Relaxed structures: Fd-3m SrPd2(111) on Pm-3m LuPd(111)

3 cells of SrPd2(111) on 4 of LuPd(111), with [11-2] along [10-1]; the film is strained by +0.1% and +0.1% in the plane and +0.0% along its normal. The learned potential PET-MAD placed the film on the substrate, for up to three pairs of terminations. DFT then relaxed up to 6 Å on each side of the interface, with the rest of the substrate held and the rest of the film rigid, and the same atoms of each slab alone.

The interface (24 Lu, 60 Pd and 18 Sr atoms), relaxed in r2SCAN+rVV10:
102
Lattice="9.6039 0 0 -4.802 8.3172 0 0 0 38.4" pbc="T T F"
Pd -0.008 2.767 6.854
Pd 4.794 2.767 6.854
Pd -2.409 6.926 6.854
Pd 2.393 6.926 6.854
Lu 2.393 1.383 7.397
Lu 7.195 1.383 7.397
Lu -0.008 5.541 7.397
Lu 4.794 5.541 7.397
Pd 2.392 4.157 8.511
Pd 7.194 4.157 8.511
Pd -0.009 8.316 8.511
Pd 4.793 8.316 8.511
Lu -0.008 2.772 9.493
Lu 4.794 2.772 9.493
Lu -2.409 6.931 9.493
Lu 2.393 6.931 9.493
Pd 2.393 1.385 10.333
Pd 7.195 1.385 10.333
Pd -0.008 5.544 10.333
Pd 4.794 5.544 10.333
Lu 4.798 0 11.401
Lu 9.6 0 11.401
Lu 2.397 4.159 11.401
Lu 7.199 4.159 11.401
Pd 4.824 2.861 12.374
Pd 0.007 2.773 12.452
Pd -2.367 6.832 12.548
Pd 2.457 6.897 12.554
Lu 2.338 1.291 13.269
Lu 7.259 1.377 13.258
Lu 0.064 5.505 13.473
Lu 4.819 5.629 13.692
Pd 2.431 3.931 14.049
Pd 0.019 8.204 14.088
Pd 7.21 4.068 14.238
Pd -0.001 0.081 14.321
Lu 4.784 2.399 15.123
Lu -0.117 2.711 15.478
Lu -2.168 7.37 15.674
Lu 2.211 7.593 15.801
Pd 2.3 1.72 16.261
Pd -0.201 5.44 16.263
Pd 7.083 1.896 16.524
Pd 4.712 6.53 16.521
Lu 2.614 4.497 16.571
Lu 6.563 4.565 16.862
Lu 0.742 0.322 18.42
Pd -2.186 6.436 18.522
Pd 2.542 8.278 18.525
Sr 4.448 1.288 18.678
Pd 1.863 3.156 18.669
Lu 0.636 6.083 18.796
Sr -1.186 3.064 19.311
Sr 4.115 5.632 19.454
Pd 8.763 0.299 20.883
Pd 1.469 1.711 20.897
Pd -3.275 7.3 20.866
Pd 6.35 1.692 21.013
Pd 3.872 3.102 21.016
Pd 1.465 4.493 20.974
Pd 6.343 4.485 21.003
Pd -0.905 5.89 20.968
Pd 1.584 7.262 20.98
Sr 3.916 0.325 22.391
Sr -0.873 3.091 22.683
Sr 3.928 5.877 22.735
Pd 0.723 0.32 23.198
Pd 5.524 3.106 23.23
Pd 0.723 5.872 23.237
Sr 7.084 0.344 23.786
Sr 2.344 3.06 23.783
Sr -2.453 5.911 23.776
Pd 2.324 0.33 25.468
Pd -0.077 1.716 25.468
Pd 4.725 1.716 25.468
Pd 7.126 3.102 25.468
Pd -0.077 4.489 25.468
Pd 4.725 4.489 25.468
Pd 2.324 5.875 25.468
Pd -0.077 7.261 25.468
Pd 4.725 7.261 25.468
Sr 7.122 0.329 27.153
Sr 2.32 3.101 27.153
Sr -2.482 5.874 27.153
Pd 3.925 0.33 27.719
Pd -0.877 3.102 27.719
Pd 3.925 5.874 27.719
Sr 0.719 0.329 28.233
Sr 5.521 3.101 28.233
Sr 0.719 5.873 28.233
Pd 5.537 0.327 29.966
Pd 3.117 1.727 29.963
Pd 7.918 1.703 29.961
Pd 0.735 3.1 29.966
Pd -1.685 4.499 29.963
Pd 3.116 4.476 29.961
Pd 5.537 5.872 29.966
Pd -1.686 7.248 29.961
Pd 3.117 7.271 29.963
Sr 0.726 0.329 31.575
Sr 5.528 3.102 31.575
Sr 0.726 5.874 31.575

The strained slab of Fd-3m SrPd2(111) alone (36 Pd and 18 Sr atoms), relaxed in r2SCAN+rVV10:
54
Lattice="9.6039 0 0 -4.802 8.3172 0 0 0 25.92" pbc="T T F"
Pd 7.163 0.335 6.586
Pd 2.361 3.107 6.586
Pd -2.441 5.88 6.586
Sr 3.959 0.333 6.843
Sr -0.843 3.106 6.843
Sr 3.959 5.878 6.843
Pd 8.778 0.333 8.726
Pd 1.555 1.707 8.728
Pd 6.356 1.731 8.728
Pd 3.976 3.106 8.726
Pd 1.554 4.503 8.728
Pd 6.357 4.48 8.728
Pd -0.826 5.878 8.726
Pd -3.248 7.276 8.728
Pd 1.555 7.252 8.728
Sr 3.961 0.332 10.347
Sr -0.841 3.105 10.347
Sr 3.961 5.877 10.347
Pd 0.76 0.333 10.967
Pd 5.562 3.105 10.967
Pd 0.76 5.878 10.967
Sr 7.162 0.333 11.486
Sr 2.36 3.105 11.486
Sr -2.442 5.877 11.486
Pd 2.36 0.33 13.202
Pd -0.041 1.717 13.202
Pd 4.761 1.717 13.202
Pd 7.162 3.103 13.202
Pd -0.041 4.489 13.202
Pd 4.761 4.489 13.202
Pd 2.36 5.875 13.202
Pd -0.041 7.261 13.202
Pd 4.761 7.261 13.202
Sr 7.158 0.329 14.886
Sr 2.356 3.102 14.886
Sr -2.446 5.874 14.886
Pd 3.961 0.33 15.453
Pd -0.841 3.102 15.453
Pd 3.961 5.875 15.453
Sr 0.755 0.329 15.966
Sr 5.557 3.101 15.966
Sr 0.755 5.874 15.966
Pd 5.573 0.328 17.7
Pd 3.153 1.727 17.697
Pd 7.954 1.704 17.695
Pd 0.771 3.1 17.7
Pd -1.649 4.5 17.697
Pd 3.152 4.476 17.695
Pd 5.573 5.873 17.7
Pd -1.65 7.248 17.695
Pd 3.153 7.272 17.697
Sr 0.763 0.33 19.308
Sr 5.565 3.102 19.308
Sr 0.763 5.875 19.308

The interface (24 Lu, 60 Pd and 18 Sr atoms), relaxed in r2SCAN+rVV10:
102
Lattice="9.6039 0 0 -4.802 8.3172 0 0 0 38.4" pbc="T T F"
Lu 2.387 4.155 6.749
Lu 7.189 4.155 6.749
Lu -0.013 8.314 6.749
Lu 4.788 8.314 6.749
Pd -0.011 2.768 7.769
Pd 4.791 2.768 7.769
Pd -2.412 6.927 7.769
Pd 2.39 6.927 7.769
Lu 2.392 1.383 8.706
Lu 7.194 1.383 8.706
Lu -0.009 5.542 8.706
Lu 4.793 5.542 8.706
Pd 2.394 4.157 9.537
Pd 7.196 4.157 9.537
Pd -0.007 8.316 9.537
Pd 4.795 8.316 9.537
Lu -0.002 2.772 10.662
Lu 4.8 2.772 10.662
Lu -2.403 6.931 10.662
Lu 2.399 6.931 10.662
Pd 2.399 1.386 11.614
Pd 7.201 1.386 11.614
Pd -0.002 5.545 11.614
Pd 4.8 5.545 11.614
Lu 0.009 0.004 12.612
Lu 2.405 4.144 12.611
Lu 7.189 4.169 12.604
Lu -0.013 8.315 12.622
Pd 0.006 2.719 13.585
Pd -2.396 6.96 13.581
Pd 4.766 2.814 13.668
Pd 2.336 6.934 13.707
Lu 7.158 1.378 14.438
Lu 0.015 5.514 14.493
Lu 4.739 5.589 14.505
Lu 2.424 1.405 14.591
Pd 7.188 4.12 15.418
Pd 9.556 0.007 15.503
Pd 2.363 4.24 15.528
Pd 4.793 0.134 15.608
Lu -2.318 6.909 16.4
Lu 0.046 2.679 16.492
Lu 4.727 2.918 16.662
Lu 2.14 7.032 16.814
Pd 7.261 1.448 16.996
Pd -0.141 5.323 17.12
Pd 4.677 5.923 17.067
Pd 2.484 1.193 17.346
Pd -0.297 7.517 18.583
Pd -0.053 1.378 18.779
Pd 4.795 4.216 18.998
Sr 1.739 4.123 19.24
Sr -3.397 7.069 19.506
Sr 6.302 1.554 19.592
Pd -0.881 5.685 20.922
Pd 1.499 7.05 20.944
Pd -0.845 2.922 21.02
Pd 3.895 0.135 21.088
Pd 8.685 0.135 21.117
Pd 1.526 1.5 21.056
Pd 3.886 5.674 21.134
Pd 3.919 2.879 21.161
Pd 6.348 4.285 21.174
Sr 1.491 4.304 22.675
Sr 6.325 1.52 22.829
Sr -3.288 7.047 22.798
Pd 3.093 1.494 23.347
Pd -1.636 4.311 23.316
Pd 3.074 7.068 23.325
Sr -0.075 1.536 23.836
Sr -0.083 7.049 23.805
Sr 4.693 4.293 23.877
Pd 2.31 0.133 25.568
Pd 7.112 0.133 25.568
Pd 4.711 1.519 25.568
Pd 2.31 2.905 25.568
Pd 7.112 2.905 25.568
Pd -0.091 4.292 25.568
Pd -2.492 5.678 25.568
Pd 2.31 5.678 25.568
Pd 4.711 7.064 25.568
Sr -0.095 1.518 27.252
Sr 4.707 4.291 27.252
Sr -0.095 7.063 27.252
Pd 6.312 1.519 27.819
Pd 1.51 4.291 27.819
Pd -3.292 7.064 27.819
Sr 3.106 1.518 28.333
Sr -1.696 4.29 28.333
Sr 3.106 7.062 28.333
Pd 0.702 0.143 30.063
Pd 5.503 0.12 30.061
Pd 7.924 1.517 30.066
Pd 0.701 2.892 30.061
Pd 5.504 2.916 30.063
Pd 3.122 4.289 30.066
Pd 0.702 5.688 30.063
Pd 5.503 5.665 30.061
Pd -1.68 7.061 30.066
Sr 3.114 1.518 31.674
Sr -1.688 4.291 31.674
Sr 3.114 7.063 31.674

The interface (24 Lu, 60 Pd and 18 Sr atoms), relaxed in r2SCAN+rVV10:
102
Lattice="9.6039 0 0 -4.802 8.3172 0 0 0 38.4" pbc="T T F"
Pd -0.008 2.767 6.866
Pd 4.794 2.767 6.866
Pd -2.409 6.926 6.866
Pd 2.393 6.926 6.866
Lu 2.393 1.383 7.408
Lu 7.195 1.383 7.408
Lu -0.008 5.541 7.408
Lu 4.794 5.541 7.408
Pd 2.392 4.157 8.523
Pd 7.194 4.157 8.523
Pd -0.009 8.316 8.523
Pd 4.793 8.316 8.523
Lu -0.008 2.772 9.505
Lu 4.794 2.772 9.505
Lu -2.409 6.931 9.505
Lu 2.393 6.931 9.505
Pd 2.393 1.385 10.344
Pd 7.195 1.385 10.344
Pd -0.008 5.544 10.344
Pd 4.794 5.544 10.344
Lu 4.798 0 11.412
Lu 9.6 0 11.412
Lu 2.397 4.159 11.412
Lu 7.199 4.159 11.412
Pd 0.083 2.749 12.431
Pd -2.411 6.87 12.452
Pd 2.4 6.962 12.467
Pd 4.808 2.756 12.558
Lu 2.453 1.31 13.305
Lu 7.26 1.442 13.301
Lu 0.019 5.518 13.349
Lu 4.738 5.522 13.317
Pd -0.098 8.313 14.243
Pd 7.245 4.045 14.299
Pd 2.456 4.239 14.305
Pd 4.793 8.277 14.372
Lu 0.349 2.725 15.275
Lu -2.519 6.602 15.309
Lu 2.193 7.238 15.329
Lu 4.835 2.741 15.446
Pd 2.529 0.844 16.086
Pd 7.54 1.688 16.101
Pd 4.341 5.726 16.069
Pd 0.081 5.453 16.216
Lu -0.011 0.08 17.542
Lu -1.037 3.587 18.044
Lu -1.109 7.199 18.149
Lu 2.286 5.76 18.16
Sr 2.43 2.491 18.466
Sr 5.71 5.179 18.58
Sr 6.255 0.914 18.739
Pd 1.544 0.208 20.093
Pd -0.741 1.842 20.11
Pd 3.831 7.369 20.067
Pd -0.928 4.746 20.347
Pd 6.388 3.222 20.529
Pd 3.732 4.587 20.47
Pd 1.439 6.125 20.521
Pd -0.826 7.478 20.634
Pd 4.03 1.852 20.661
Sr 1.453 3.232 21.94
Sr -3.321 6.036 22.011
Sr 6.392 0.518 22.191
Pd 3.017 0.492 22.736
Pd -1.614 3.259 22.682
Pd 3.136 6.086 22.689
Sr -0.045 0.492 23.232
Sr 4.687 3.294 23.331
Sr -0.087 6.021 23.337
Pd 4.718 0.503 24.942
Pd 2.317 1.889 24.942
Pd 7.119 1.889 24.942
Pd -0.084 3.275 24.942
Pd -2.485 4.661 24.942
Pd 2.317 4.661 24.942
Pd 4.718 6.048 24.942
Pd -2.485 7.434 24.942
Pd 2.317 7.434 24.942
Sr -0.086 0.5 26.637
Sr 4.715 3.273 26.637
Sr -0.086 6.045 26.637
Pd 6.319 0.501 27.169
Pd 1.517 3.273 27.169
Pd -3.285 6.046 27.169
Sr 3.114 0.5 27.783
Sr -1.688 3.273 27.783
Sr 3.114 6.045 27.783
Pd 7.913 0.498 29.385
Pd 0.721 1.893 29.386
Pd 5.524 1.88 29.388
Pd 3.111 3.27 29.385
Pd 0.722 4.652 29.388
Pd 5.523 4.665 29.386
Pd -1.691 6.043 29.385
Pd -4.08 7.425 29.388
Pd 0.721 7.438 29.386
Sr 3.118 0.499 31.287
Sr -1.684 3.271 31.287
Sr 3.118 6.044 31.287
Pd -0.087 0.505 31.527
Pd 4.715 3.277 31.527
Pd -0.087 6.05 31.527

The strained slab of Fd-3m SrPd2(111) alone (36 Pd and 18 Sr atoms), relaxed in r2SCAN+rVV10:
54
Lattice="9.6039 0 0 -4.802 8.3172 0 0 0 25.92" pbc="T T F"
Sr 6.332 0.504 6.598
Sr 1.53 3.276 6.598
Sr -3.272 6.049 6.598
Pd 1.523 0.502 8.224
Pd -0.868 1.881 8.224
Pd 3.935 1.894 8.23
Pd 6.324 3.274 8.224
Pd -0.867 4.667 8.23
Pd 3.934 4.654 8.224
Pd 1.523 6.046 8.224
Pd -0.868 7.426 8.224
Pd 3.935 7.439 8.23
Sr 6.329 0.497 9.954
Sr 1.527 3.27 9.954
Sr -3.275 6.042 9.954
Pd 3.129 0.498 10.465
Pd -1.673 3.271 10.465
Pd 3.129 6.043 10.465
Sr -0.072 0.5 11.031
Sr 4.73 3.273 11.031
Sr -0.072 6.045 11.031
Pd 4.731 0.499 12.721
Pd 2.33 1.885 12.721
Pd 7.131 1.885 12.721
Pd -0.072 3.271 12.721
Pd -2.473 4.657 12.721
Pd 2.329 4.657 12.721
Pd 4.731 6.044 12.721
Pd -2.473 7.43 12.721
Pd 2.33 7.43 12.721
Sr -0.074 0.497 14.415
Sr 4.728 3.269 14.415
Sr -0.074 6.041 14.415
Pd 6.331 0.497 14.947
Pd 1.529 3.27 14.947
Pd -3.273 6.042 14.947
Sr 3.127 0.496 15.562
Sr -1.675 3.269 15.562
Sr 3.126 6.041 15.562
Pd 7.925 0.494 17.164
Pd 0.734 1.889 17.165
Pd 5.536 1.876 17.167
Pd 3.123 3.267 17.164
Pd 0.734 4.649 17.167
Pd 5.536 4.662 17.165
Pd -1.679 6.039 17.164
Pd -4.068 7.421 17.167
Pd 0.734 7.434 17.165
Sr 3.13 0.495 19.066
Sr -1.672 3.267 19.066
Sr 3.13 6.04 19.066
Pd -0.075 0.501 19.305
Pd 4.727 3.273 19.305
Pd -0.075 6.046 19.305
